Relaxed structures from a DFT study of Y on Ge's site in GeO2 (P42/mnm)

They can include metastable forms and reference structures, such as a clean host or a free molecule. Learned potentials proposed many of the starting structures, and made any amorphous part.

A periodic cell (Ge47O96Y, charge +1, net moment 2 μB), relaxed in HSE06:
144
Lattice="0 8.8155 8.5845 8.8155 0 -8.5845 0 8.8155 -8.5845" pbc="T T T"
O 7.45 7.492 -14.305
O 7.967 5.274 -12.874
Ge 6.61 6.623 -12.868
O 5.28 7.98 -12.886
Ge 6.62 11.011 -12.865
O 7.974 9.657 -12.814
Ge 4.413 8.809 -11.452
O 7.457 7.463 -11.425
O 5.762 10.158 -11.443
O 7.473 11.869 -11.443
O 7.947 5.248 -10.007
Ge 6.602 6.61 -10.01
O 5.241 7.952 -10.004
O 3.544 9.668 -10.028
O 7.959 9.672 -9.99
Ge 6.607 11.023 -10.012
O 5.271 12.36 -10.027
O 7.963 14.087 -10.028
O 7.487 3.01 -8.584
Ge 4.393 4.422 -8.584
O 5.744 5.749 -8.584
O 2.954 7.527 -8.584
O 7.456 7.458 -8.584
Y 0.288 8.528 -8.584
Ge 4.396 8.827 -8.584
O 5.75 10.17 -8.584
O 3.117 11.914 -8.584
O 7.461 11.881 -8.584
Ge 4.413 13.218 -8.584
Ge 8.803 13.235 -8.584
O 5.717 14.514 -8.584
O 5.243 3.572 -7.157
O 7.947 5.248 -7.161
O 3.558 5.257 -7.157
Ge 6.602 6.61 -7.159
O 5.241 7.952 -7.165
O 7.959 9.672 -7.178
Ge 6.607 11.023 -7.157
Ge 2.243 11.07 -7.15
Ge 6.561 15.388 -7.15
Ge 6.538 2.277 -7.14
Ge 2.252 6.564 -7.085
O 3.544 9.668 -7.14
O 5.271 12.36 -7.142
O 7.963 14.087 -7.14
O 7.928 0.888 -6.965
O 0.969 7.847 -6.788
O 5.753 1.358 -5.724
O 3.061 3.065 -5.723
O 7.458 3.063 -5.724
Ge 4.406 4.409 -5.695
O 1.416 5.67 -5.667
O 5.751 5.754 -5.723
O 3.145 7.4 -5.667
O 7.457 7.463 -5.743
Ge 4.413 8.809 -5.716
O 1.323 10.181 -5.721
O 5.762 10.158 -5.726
O 3.063 11.87 -5.71
O 7.473 11.869 -5.726
Ge 4.423 13.208 -5.73
O 5.761 14.568 -5.71
Ge 0.058 8.757 -5.557
O 7.974 9.657 -4.354
O 5.274 3.542 -4.291
O 3.573 5.242 -4.266
O 7.967 5.274 -4.294
Ge 2.233 6.582 -4.258
Ge 6.61 6.623 -4.3
O 5.28 7.98 -4.282
O 3.541 9.664 -4.29
Ge 2.193 11.02 -4.284
Ge 6.62 11.011 -4.304
O 0.836 12.351 -4.302
O 5.274 12.357 -4.293
O 3.573 14.058 -4.318
Ge 2.233 15.398 -4.326
O 0.881 7.935 -4.172
O 3.063 3.055 -2.874
Ge 0.003 4.42 -2.859
Ge 4.423 4.392 -2.854
O 5.761 5.752 -2.874
O 7.45 7.492 -2.864
Ge 4.396 8.812 -2.859
O 5.753 10.173 -2.86
O 3.061 11.88 -2.862
O 7.458 11.878 -2.86
Ge 0.007 13.218 -2.868
Ge 4.406 13.225 -2.889
O 1.416 14.486 -2.917
O 5.751 14.569 -2.862
O 3.145 16.215 -2.917
O 1.362 5.743 -2.842
O 3.072 7.454 -2.842
Ge 0.002 8.813 -2.794
O 1.352 10.174 -2.841
O 0.969 16.662 -1.796
O 7.928 9.703 -1.619
Ge 2.252 15.379 -1.499
Ge 2.243 2.254 -1.434
O 0.858 3.568 -1.437
O 3.562 5.254 -1.44
Ge 2.219 6.596 -1.423
Ge 6.561 6.573 -1.434
O 0.861 7.954 -1.404
O 5.248 7.957 -1.437
O 3.567 9.684 -1.423
Ge 2.205 11.029 -1.425
Ge 6.538 11.093 -1.444
O 0.864 12.39 -1.419
O 5.243 12.388 -1.427
O 3.558 14.073 -1.427
O 1.411 1.502 0
Ge 0.013 4.413 0
O 1.359 5.75 0
O 7.313 7.405 0
O 3.065 7.456 0
Ge 0.005 8.811 0
Ge 4.402 8.802 0
O 5.806 10.144 0
O 1.358 10.175 0
O 3.066 11.887 0
O 1.289 14.677 0
O 0.858 3.568 1.438
O 3.562 5.254 1.44
Ge 2.219 6.596 1.423
O 0.861 7.954 1.404
O 5.248 7.957 1.438
O 3.567 9.684 1.423
Ge 2.205 11.029 1.426
O 0.864 12.39 1.42
O 1.362 5.743 2.842
O 3.072 7.454 2.842
Ge 0.002 8.813 2.795
O 1.353 10.174 2.841
Ge 0.003 4.42 2.86
Ge 4.396 8.812 2.86
Ge 0.007 13.218 2.868
O 0.881 7.935 4.173
O 3.541 9.664 4.29
Ge 2.193 11.02 4.284
O 0.836 12.351 4.302
Ge 0.058 8.757 5.557
O 1.323 10.181 5.721

A periodic cell (Ge47O96Y, net moment 1 μB), relaxed in HSE06:
144
Lattice="0 8.8155 8.5845 8.8155 0 -8.5845 0 8.8155 -8.5845" pbc="T T T"
O 7.44 7.451 -14.29
Ge 8.8 8.831 -14.218
O 7.963 5.26 -12.872
Ge 6.612 6.616 -12.871
O 5.27 7.974 -12.88
Ge 6.606 11.025 -12.862
O 7.954 9.677 -12.814
Ge 4.412 8.808 -11.451
O 7.456 7.461 -11.429
O 5.753 10.165 -11.437
O 7.466 11.878 -11.437
O 7.949 5.252 -10.01
Ge 6.604 6.612 -10.012
O 5.245 7.953 -10.004
O 3.554 9.671 -10.029
O 7.959 9.672 -10.003
Ge 6.604 11.027 -10.013
O 5.264 12.367 -10.031
O 7.96 14.077 -10.029
O 7.489 3.016 -8.6
Ge 4.407 4.409 -8.566
O 5.749 5.752 -8.585
O 2.978 7.514 -8.582
O 7.458 7.461 -8.587
Ge 4.395 8.824 -8.583
O 5.751 10.17 -8.585
O 3.12 11.926 -8.581
O 7.461 11.88 -8.585
Ge 4.41 13.221 -8.585
Ge 8.807 13.235 -8.583
O 5.705 14.511 -8.581
Y 0.184 8.631 -8.545
O 5.27 3.545 -7.158
O 3.559 5.256 -7.153
O 7.952 5.255 -7.163
Ge 6.606 6.607 -7.159
O 5.249 7.954 -7.163
O 7.958 9.673 -7.181
Ge 6.606 11.025 -7.157
Ge 6.643 2.172 -7.121
Ge 2.235 6.581 -7.094
O 3.556 9.674 -7.141
Ge 2.236 11.07 -7.141
O 5.272 12.359 -7.142
O 7.957 14.075 -7.141
Ge 6.561 15.395 -7.141
O 7.928 0.887 -6.98
O 0.958 7.858 -6.813
O 5.718 1.377 -5.696
O 3.059 3.058 -5.723
O 7.439 3.098 -5.696
Ge 4.421 4.395 -5.71
Ge 8.807 4.412 -5.721
O 1.406 5.675 -5.675
O 5.757 5.756 -5.723
O 3.14 7.409 -5.675
O 7.46 7.466 -5.744
Ge 4.412 8.809 -5.718
O 1.364 10.191 -5.706
O 5.765 10.158 -5.725
O 3.073 11.883 -5.71
O 7.473 11.866 -5.725
Ge 4.421 13.209 -5.728
O 5.747 14.558 -5.71
O 7.977 9.654 -4.351
O 5.264 3.552 -4.281
O 3.566 5.25 -4.28
O 7.972 5.286 -4.288
Ge 2.207 6.608 -4.274
Ge 6.613 6.625 -4.301
O 5.281 7.977 -4.284
O 3.556 9.668 -4.287
Ge 2.199 11.019 -4.287
Ge 6.619 11.012 -4.301
O 0.842 12.36 -4.296
O 5.27 12.361 -4.287
O 3.568 14.063 -4.311
Ge 2.232 15.399 -4.322
O 0.853 7.963 -4.223
O 3.061 3.059 -2.876
Ge 0.004 4.419 -2.861
Ge 4.408 4.407 -2.863
O 1.351 5.757 -2.852
O 5.757 5.754 -2.876
O 3.059 7.464 -2.852
O 7.449 7.489 -2.862
Ge 4.396 8.812 -2.861
O 5.746 10.178 -2.862
O 3.061 11.881 -2.86
O 7.453 11.886 -2.862
Ge 0.007 13.219 -2.866
Ge 4.397 13.234 -2.879
O 1.406 14.501 -2.907
O 5.75 14.57 -2.861
O 3.13 16.225 -2.907
Ge 0.002 8.813 -2.825
O 1.354 10.175 -2.844
O 7.906 9.724 -1.659
O 0.948 16.683 -1.744
Ge 2.236 15.395 -1.483
Ge 2.256 2.258 -1.433
O 0.865 3.575 -1.442
O 3.553 5.262 -1.445
Ge 2.212 6.603 -1.427
Ge 6.557 6.559 -1.433
O 5.24 7.95 -1.442
O 0.858 7.958 -1.416
O 3.563 9.682 -1.426
Ge 2.203 11.027 -1.427
Ge 6.529 11.102 -1.439
O 0.862 12.385 -1.42
O 5.238 12.392 -1.429
O 3.556 14.075 -1.418
O 1.447 1.506 -0.012
Ge 0.006 4.406 -0.001
O 1.355 5.753 -0.003
O 7.309 7.369 -0.012
O 3.062 7.46 -0.003
Ge 0.002 8.814 -0.01
Ge 4.41 8.809 -0.001
O 5.799 10.142 -0.015
O 1.355 10.172 -0.002
O 3.064 11.882 0
O 1.301 14.653 0.002
O 0.855 3.57 1.439
O 3.557 5.258 1.441
Ge 2.218 6.598 1.423
O 0.858 7.957 1.401
O 5.245 7.961 1.439
O 3.56 9.679 1.422
Ge 2.208 11.025 1.425
O 0.861 12.382 1.421
O 1.358 5.745 2.844
O 3.07 7.457 2.844
Ge 0 8.815 2.796
O 1.35 10.171 2.84
Ge 4.403 8.824 2.864
Ge 0.006 13.219 2.867
O 0.881 7.934 4.179
O 3.529 9.659 4.297
Ge 2.191 11.018 4.284
O 0.838 12.349 4.3
Ge 0.065 8.751 5.571
O 1.327 10.182 5.723

A periodic cell (Ge47O96Y, charge -1), relaxed in HSE06:
144
Lattice="0 8.8155 8.5845 8.8155 0 -8.5845 0 8.8155 -8.5845" pbc="T T T"
O 7.445 7.445 -14.293
O 7.97 5.273 -12.879
Ge 6.616 6.617 -12.871
O 5.272 7.971 -12.879
Ge 6.606 11.024 -12.863
O 7.959 9.672 -12.816
Ge 8.807 4.411 -11.449
O 7.461 7.462 -11.428
Ge 4.41 8.808 -11.449
O 5.756 10.164 -11.438
O 7.466 11.874 -11.438
O 7.954 5.258 -10.008
Ge 6.608 6.608 -10.011
O 5.257 7.955 -10.008
O 3.57 9.675 -10.027
O 7.959 9.672 -9.999
Ge 6.603 11.028 -10.012
O 5.265 12.366 -10.03
O 7.955 14.061 -10.027
Y 8.813 0.002 -8.584
O 7.492 3.017 -8.584
Ge 4.407 4.408 -8.584
O 5.754 5.754 -8.584
O 3.016 7.492 -8.584
O 7.462 7.462 -8.584
Ge 4.396 8.816 -8.584
O 5.754 10.168 -8.584
O 7.462 11.877 -8.584
Ge 8.814 13.235 -8.584
O 5.26 3.555 -7.158
O 3.554 5.261 -7.158
O 7.954 5.258 -7.161
Ge 6.608 6.609 -7.157
O 5.257 7.955 -7.161
O 7.959 9.672 -7.17
Ge 6.603 11.028 -7.156
Ge 6.609 2.206 -7.116
Ge 2.205 6.61 -7.116
O 3.57 9.675 -7.141
Ge 2.251 11.067 -7.142
O 5.265 12.366 -7.138
O 7.955 14.061 -7.141
Ge 6.563 15.379 -7.142
O 7.89 0.925 -6.905
O 0.924 7.891 -6.907
O 5.697 1.392 -5.688
O 3.058 3.059 -5.723
O 7.423 3.118 -5.688
Ge 4.407 4.408 -5.717
Ge 8.807 4.411 -5.719
O 1.391 5.698 -5.689
O 5.756 5.757 -5.723
O 3.117 7.424 -5.689
O 7.461 7.462 -5.74
Ge 4.41 8.807 -5.719
O 1.37 10.186 -5.709
O 5.756 10.164 -5.73
O 3.07 11.886 -5.708
O 7.466 11.874 -5.73
Ge 4.407 13.223 -5.72
O 5.744 14.56 -5.708
Ge 0 8.816 -5.646
O 7.959 9.672 -4.353
O 5.257 3.558 -4.285
O 3.558 5.258 -4.285
O 7.97 5.273 -4.29
Ge 2.208 6.607 -4.278
Ge 6.616 6.617 -4.297
O 5.272 7.971 -4.29
O 3.542 9.661 -4.294
Ge 2.198 11.014 -4.287
Ge 6.606 11.024 -4.305
O 0.844 12.358 -4.294
O 5.257 12.374 -4.298
O 3.558 14.073 -4.298
O 0.856 7.959 -4.231
O 3.07 3.071 -2.875
Ge 4.407 4.408 -2.864
O 5.744 5.745 -2.876
O 1.348 5.757 -2.854
O 7.445 7.445 -2.875
O 3.058 7.467 -2.854
Ge 4.404 8.824 -2.865
O 5.697 10.207 -2.896
O 3.058 11.874 -2.861
O 7.423 11.934 -2.896
Ge 0.008 13.22 -2.865
Ge 4.407 13.223 -2.867
O 1.391 14.514 -2.895
O 5.757 14.573 -2.861
O 3.117 16.24 -2.895
Ge -0.001 8.816 -2.826
O 1.353 10.169 -2.844
O 7.89 9.741 -1.678
O 0.924 16.707 -1.677
Ge 6.609 11.022 -1.468
Ge 2.205 15.426 -1.468
Ge 2.251 2.252 -1.442
O 0.859 3.57 -1.443
O 3.55 5.266 -1.445
Ge 2.211 6.604 -1.428
Ge 6.563 6.564 -1.442
O 0.856 7.96 -1.414
O 5.245 7.956 -1.443
O 3.558 9.676 -1.423
Ge 2.207 11.023 -1.427
O 0.86 12.374 -1.423
O 5.26 12.371 -1.426
O 3.554 14.076 -1.426
O 1.492 1.492 0
O 3.121 3.121 0
Ge 0 4.397 0
Ge 4.407 4.408 0
O 5.694 5.694 0
O 1.352 5.754 0
O 7.323 7.323 0
O 3.061 7.463 0
Ge 0 8.816 0
Ge 4.418 8.815 0
O 5.798 10.139 0
O 1.353 10.169 0
O 3.061 11.877 0
O 1.323 14.614 0
O 0.859 3.57 1.443
O 3.55 5.266 1.446
Ge 2.211 6.604 1.428
O 0.856 7.96 1.415
O 5.245 7.956 1.443
O 3.558 9.676 1.424
Ge 2.207 11.023 1.427
O 0.86 12.374 1.424
Ge -0.001 8.816 2.827
O 1.353 10.169 2.845
O 1.348 5.757 2.854
O 3.058 7.467 2.854
Ge 4.404 8.824 2.865
Ge 0.008 13.22 2.865
O 0.856 7.959 4.232
Ge 2.208 6.607 4.279
O 3.542 9.661 4.295
Ge 2.198 11.014 4.288
O 0.844 12.358 4.295
Ge 0 8.815 5.646
O 1.37 10.186 5.709

A periodic cell (Ge47O96Y, charge +1, net moment 2 μB), relaxed in DD-r2SCAN (24.9% exact exchange):
144
Lattice="0 8.7384 8.5328 8.7384 0 -8.5328 0 8.7384 -8.5328" pbc="T T T"
O 7.383 7.435 -14.217
O 7.892 5.233 -12.796
Ge 6.55 6.568 -12.791
O 5.234 7.911 -12.808
Ge 6.559 10.917 -12.787
O 7.898 9.578 -12.737
Ge 8.737 4.383 -11.374
O 7.391 7.404 -11.355
Ge 4.372 8.734 -11.383
O 5.706 10.07 -11.373
O 7.407 11.77 -11.373
Ge 8.737 8.739 -11.308
O 3.505 9.587 -9.967
Ge 6.547 10.929 -9.951
O 5.224 12.252 -9.965
O 7.889 13.971 -9.967
O 7.871 5.208 -9.946
Ge 6.542 6.555 -9.949
O 5.193 7.882 -9.942
O 7.883 9.593 -9.929
O 7.419 2.991 -8.532
Ge 4.353 4.385 -8.532
O 5.688 5.699 -8.532
O 7.391 7.399 -8.532
O 2.925 7.466 -8.532
Y 0.311 8.427 -8.532
Ge 4.354 8.754 -8.532
O 5.693 10.081 -8.532
O 3.087 11.812 -8.532
O 7.395 11.783 -8.532
Ge 4.371 13.105 -8.532
Ge 8.722 13.123 -8.532
O 5.664 14.389 -8.532
Ge 6.476 2.262 -7.097
O 5.195 3.543 -7.112
O 3.523 5.214 -7.113
O 7.871 5.208 -7.117
Ge 6.542 6.555 -7.114
O 5.193 7.882 -7.121
O 3.505 9.587 -7.096
O 7.883 9.593 -7.134
Ge 6.547 10.929 -7.113
Ge 2.217 10.975 -7.106
O 5.224 12.252 -7.098
O 7.889 13.971 -7.096
Ge 6.501 15.259 -7.106
Ge 2.234 6.504 -7.036
O 7.858 0.88 -6.937
O 0.967 7.771 -6.729
Ge 8.737 8.739 -5.755
O 5.699 1.345 -5.69
O 3.034 3.043 -5.687
O 7.393 3.039 -5.69
Ge 4.365 4.373 -5.658
Ge 8.737 4.383 -5.689
O 5.695 5.704 -5.687
O 7.391 7.404 -5.708
Ge 4.372 8.734 -5.68
O 1.303 10.093 -5.684
O 5.706 10.069 -5.69
O 3.036 11.771 -5.675
O 7.407 11.77 -5.69
Ge 4.382 13.095 -5.696
O 5.705 14.441 -5.675
O 1.401 5.616 -5.628
O 3.122 7.337 -5.628
Ge 0.057 8.681 -5.518
O 5.228 3.51 -4.264
O 7.892 5.233 -4.267
Ge 6.55 6.568 -4.272
O 5.234 7.911 -4.255
O 3.505 9.584 -4.263
O 7.898 9.578 -4.326
Ge 2.17 10.926 -4.258
Ge 6.559 10.917 -4.276
O 0.827 12.242 -4.276
O 5.228 12.249 -4.267
O 3.538 13.938 -4.293
Ge 2.211 15.265 -4.302
O 3.538 5.2 -4.237
Ge 2.211 6.526 -4.229
O 0.873 7.864 -4.143
O 3.036 3.032 -2.855
O 5.705 5.702 -2.855
Ge 0.003 13.104 -2.85
Ge 4.365 13.111 -2.872
O 1.401 14.354 -2.902
O 3.122 16.075 -2.902
Ge 4.381 4.356 -2.835
O 1.344 5.692 -2.823
O 3.046 7.393 -2.823
O 7.383 7.435 -2.846
Ge 4.355 8.739 -2.841
O 1.334 10.086 -2.823
O 5.699 10.083 -2.84
O 3.034 11.782 -2.844
O 7.393 11.777 -2.84
O 5.695 14.443 -2.844
O 0.967 16.509 -1.801
O 7.858 9.618 -1.594
Ge 2.234 15.242 -1.494
Ge 2.217 2.236 -1.424
O 0.848 3.537 -1.428
O 3.525 5.213 -1.429
Ge 2.196 6.542 -1.412
Ge 6.501 6.521 -1.424
O 0.853 7.885 -1.394
O 5.201 7.889 -1.428
O 3.53 9.605 -1.413
Ge 2.182 10.935 -1.416
Ge 6.476 11 -1.433
O 0.856 12.283 -1.409
O 5.195 12.281 -1.418
O 3.523 13.953 -1.417
O 1.386 1.494 0.001
Ge 0.009 4.377 0.001
O 1.341 5.7 0.001
O 3.038 7.397 0.001
O 7.244 7.352 0.001
Ge 0.001 8.736 0.001
Ge 4.361 8.729 0.001
O 1.339 10.086 0.001
O 5.747 10.058 0.001
O 3.038 11.788 0.001
O 1.272 14.552 0.001
O 0.848 3.537 1.43
O 3.525 5.213 1.432
Ge 2.196 6.542 1.415
O 0.853 7.885 1.396
O 5.201 7.889 1.43
O 3.53 9.605 1.416
Ge 2.182 10.935 1.418
O 0.856 12.283 1.411
O 1.344 5.692 2.825
O 3.046 7.393 2.825
Ge 4.355 8.739 2.844
O 1.334 10.086 2.825
Ge 0.003 13.104 2.853
O 0.873 7.864 4.145
O 3.505 9.584 4.265
Ge 2.17 10.926 4.26
O 0.827 12.242 4.278
Ge 0.057 8.681 5.521
O 1.303 10.093 5.687

A periodic cell (Ge47O96Y, net moment 1 μB), relaxed in DD-r2SCAN (24.9% exact exchange):
144
Lattice="0 8.7384 8.5328 8.7384 0 -8.5328 0 8.7384 -8.5328" pbc="T T T"
O 7.376 7.392 -14.201
Ge 8.719 8.757 -14.13
O 7.889 5.218 -12.793
Ge 6.553 6.56 -12.792
O 5.226 7.903 -12.802
Ge 6.548 10.929 -12.784
O 7.88 9.597 -12.735
O 7.391 7.401 -11.358
Ge 4.372 8.733 -11.381
O 5.699 10.074 -11.367
O 7.402 11.778 -11.367
O 3.517 9.589 -9.968
Ge 6.546 10.931 -9.952
O 5.219 12.257 -9.969
O 7.888 13.96 -9.968
O 7.875 5.211 -9.949
Ge 6.545 6.556 -9.95
O 5.199 7.882 -9.941
O 7.885 9.591 -9.941
O 7.423 2.996 -8.548
Ge 4.37 4.368 -8.513
O 5.695 5.7 -8.531
O 7.394 7.4 -8.533
O 2.947 7.455 -8.528
Y 0.216 8.522 -8.487
Ge 4.355 8.749 -8.53
O 5.696 10.08 -8.532
O 3.093 11.823 -8.528
O 7.397 11.78 -8.532
Ge 4.37 13.107 -8.532
Ge 8.727 13.122 -8.53
O 5.654 14.384 -8.528
Ge 6.587 2.151 -7.08
O 5.228 3.511 -7.112
O 3.528 5.211 -7.109
O 7.879 5.214 -7.118
Ge 6.547 6.551 -7.115
O 5.204 7.883 -7.12
O 3.519 9.592 -7.096
O 7.884 9.592 -7.137
Ge 6.547 10.93 -7.112
Ge 2.211 10.974 -7.097
O 5.227 12.25 -7.098
O 7.885 13.958 -7.096
Ge 6.503 15.266 -7.097
Ge 2.221 6.517 -7.045
O 7.861 0.877 -6.944
O 0.96 7.779 -6.745
Ge 8.737 8.74 -5.753
O 5.667 1.361 -5.662
O 3.034 3.035 -5.687
O 7.377 3.071 -5.662
Ge 4.383 4.355 -5.673
Ge 8.729 4.375 -5.685
O 5.703 5.705 -5.687
O 7.396 7.405 -5.708
Ge 4.372 8.734 -5.682
O 1.346 10.101 -5.669
O 5.711 10.068 -5.689
O 3.047 11.782 -5.675
O 7.409 11.766 -5.689
Ge 4.382 13.095 -5.693
O 5.694 14.43 -5.675
O 1.395 5.617 -5.636
O 3.121 7.343 -5.636
O 5.22 3.518 -4.253
O 3.532 5.206 -4.252
O 7.898 5.244 -4.261
Ge 6.554 6.568 -4.273
O 5.237 7.908 -4.256
O 3.52 9.588 -4.26
O 7.903 9.574 -4.322
Ge 2.178 10.924 -4.26
Ge 6.559 10.917 -4.272
O 0.836 12.251 -4.269
O 5.226 12.251 -4.26
O 3.534 13.943 -4.286
Ge 2.211 15.265 -4.297
Ge 2.187 6.551 -4.245
O 0.846 7.892 -4.193
O 3.036 3.035 -2.858
O 5.703 5.702 -2.858
Ge 4.357 13.119 -2.862
O 1.393 14.368 -2.891
O 3.108 16.084 -2.891
Ge 0.001 4.381 -2.842
Ge 4.369 4.37 -2.844
O 1.336 5.704 -2.833
O 3.034 7.403 -2.833
O 7.384 7.431 -2.844
Ge 0.001 8.737 -2.807
Ge 4.357 8.738 -2.842
O 1.338 10.086 -2.825
O 5.694 10.086 -2.841
O 3.035 11.782 -2.842
O 7.39 11.782 -2.841
Ge 0.006 13.104 -2.848
O 5.695 14.442 -2.842
O 0.947 16.529 -1.749
O 7.84 9.637 -1.63
Ge 2.22 15.256 -1.476
Ge 2.232 2.24 -1.425
O 0.858 3.544 -1.433
O 3.518 5.22 -1.435
Ge 2.191 6.547 -1.417
Ge 6.498 6.506 -1.425
O 0.851 7.887 -1.406
O 5.194 7.88 -1.433
O 3.527 9.602 -1.416
Ge 2.182 10.932 -1.417
Ge 6.468 11.009 -1.428
O 0.857 12.278 -1.409
O 5.192 12.285 -1.42
O 3.522 13.954 -1.406
O 1.424 1.498 -0.012
Ge 0.004 4.368 0
O 1.339 5.702 -0.002
O 7.24 7.314 -0.012
O 3.036 7.399 -0.002
Ge 0 8.738 -0.009
Ge 4.37 8.734 0
O 1.338 10.082 -0.001
O 5.742 10.054 -0.015
O 3.038 11.781 0.002
O 1.283 14.53 0.005
O 0.848 3.539 1.431
O 3.522 5.216 1.433
Ge 2.196 6.542 1.415
O 0.852 7.886 1.394
O 5.199 7.89 1.432
O 3.525 9.598 1.415
Ge 2.187 10.93 1.418
O 0.855 12.273 1.413
O 1.342 5.693 2.828
O 3.045 7.396 2.828
Ge 4.364 8.748 2.848
O 1.333 10.081 2.825
Ge 0.004 13.105 2.851
O 0.875 7.863 4.152
O 3.495 9.578 4.272
Ge 2.17 10.923 4.26
O 0.83 12.239 4.276
Ge 0.065 8.673 5.534
O 1.308 10.092 5.689

A periodic cell (Ge47O96Y, charge -1), relaxed in DD-r2SCAN (24.9% exact exchange):
144
Lattice="0 8.7384 8.5328 8.7384 0 -8.5328 0 8.7384 -8.5328" pbc="T T T"
O 7.383 7.383 -14.206
O 7.898 5.23 -12.801
Ge 6.559 6.559 -12.794
O 5.229 7.898 -12.801
Ge 6.549 10.928 -12.786
O 7.886 9.59 -12.738
Ge 8.73 4.373 -11.381
O 7.399 7.399 -11.359
Ge 4.372 8.731 -11.381
O 5.704 10.073 -11.37
O 7.404 11.773 -11.37
Ge 6.55 6.551 -9.951
O 3.537 9.594 -9.968
Ge 6.546 10.93 -9.952
O 5.222 12.255 -9.97
O 7.883 13.94 -9.968
O 7.882 5.214 -9.947
O 5.214 7.883 -9.947
O 7.887 9.59 -9.939
Y 8.737 0.001 -8.533
O 7.428 2.993 -8.533
Ge 4.369 4.369 -8.533
O 5.701 5.701 -8.533
O 2.993 7.429 -8.533
O 7.4 7.4 -8.533
Ge 4.358 8.74 -8.533
O 5.701 10.077 -8.533
O 7.4 11.775 -8.533
Ge 8.736 13.119 -8.533
Ge 6.549 2.189 -7.073
O 5.216 3.522 -7.115
O 3.521 5.217 -7.115
O 7.882 5.214 -7.118
Ge 2.188 6.55 -7.074
Ge 6.55 6.551 -7.114
O 5.214 7.883 -7.118
O 3.537 9.594 -7.098
O 7.887 9.59 -7.127
Ge 6.546 10.93 -7.113
Ge 2.232 10.97 -7.098
O 5.222 12.255 -7.095
O 7.883 13.94 -7.098
Ge 6.506 15.245 -7.098
O 7.817 0.921 -6.858
O 0.92 7.818 -6.859
O 5.644 1.378 -5.654
O 3.034 3.035 -5.689
O 7.361 3.094 -5.654
Ge 4.369 4.369 -5.682
Ge 8.73 4.373 -5.685
O 1.377 5.645 -5.654
O 5.703 5.704 -5.689
O 3.093 7.361 -5.654
O 7.399 7.399 -5.706
Ge 4.372 8.731 -5.685
O 1.355 10.094 -5.673
O 5.704 10.073 -5.695
O 3.046 11.785 -5.673
O 7.404 11.773 -5.696
Ge 4.369 13.108 -5.686
O 5.692 14.431 -5.673
Ge 0 8.738 -5.611
O 5.213 3.525 -4.259
O 3.524 5.214 -4.259
O 7.898 5.23 -4.264
Ge 2.189 6.549 -4.253
Ge 6.559 6.559 -4.271
O 5.229 7.898 -4.264
O 3.508 9.579 -4.268
O 7.886 9.59 -4.327
Ge 2.179 10.918 -4.261
Ge 6.549 10.928 -4.279
O 0.84 12.247 -4.268
O 5.213 12.263 -4.273
O 3.524 13.952 -4.273
O 0.851 7.887 -4.205
O 3.046 3.046 -2.859
O 5.692 5.692 -2.859
O 7.383 7.383 -2.859
O 5.644 10.116 -2.879
O 7.361 11.833 -2.879
Ge 4.369 13.108 -2.85
O 1.377 14.383 -2.878
O 3.093 16.1 -2.878
Ge 4.369 4.369 -2.846
O 1.334 5.704 -2.837
O 3.034 7.404 -2.837
Ge 0 8.739 -2.81
Ge 4.365 8.746 -2.848
O 1.339 10.078 -2.827
O 3.034 11.773 -2.844
Ge 0.007 13.104 -2.848
O 5.703 14.442 -2.844
O 7.817 9.66 -1.674
O 0.92 16.556 -1.673
Ge 6.549 10.928 -1.459
Ge 2.188 15.288 -1.459
Ge 2.232 2.232 -1.435
O 0.855 3.537 -1.435
O 3.516 5.222 -1.437
Ge 2.191 6.547 -1.419
Ge 6.506 6.507 -1.435
O 0.851 7.887 -1.406
O 5.201 7.883 -1.435
O 3.524 9.594 -1.414
Ge 2.187 10.926 -1.418
O 0.855 12.263 -1.414
O 5.216 12.26 -1.417
O 3.521 13.955 -1.418
O 1.481 1.481 0
O 3.096 3.096 0
Ge 0.001 4.358 0
Ge 4.369 4.369 0
O 5.642 5.642 0
O 1.338 5.702 0
O 7.257 7.257 0
O 3.036 7.4 0
Ge 0 8.738 0
Ge 4.38 8.737 0
O 5.745 10.048 0
O 1.338 10.077 0
O 3.037 11.776 0
O 1.31 14.483 0
O 0.855 3.537 1.435
O 3.516 5.222 1.438
Ge 2.191 6.547 1.42
O 0.851 7.887 1.406
O 5.201 7.883 1.435
O 3.524 9.594 1.415
Ge 2.187 10.926 1.419
O 0.855 12.263 1.415
O 1.334 5.704 2.837
O 3.034 7.404 2.837
Ge 0 8.739 2.81
Ge 4.365 8.746 2.848
O 1.339 10.078 2.827
Ge 0.007 13.104 2.848
O 0.851 7.887 4.206
Ge 2.189 6.549 4.254
O 3.508 9.579 4.269
Ge 2.179 10.918 4.261
O 0.84 12.247 4.269
Ge 0 8.738 5.611
O 1.355 10.094 5.674
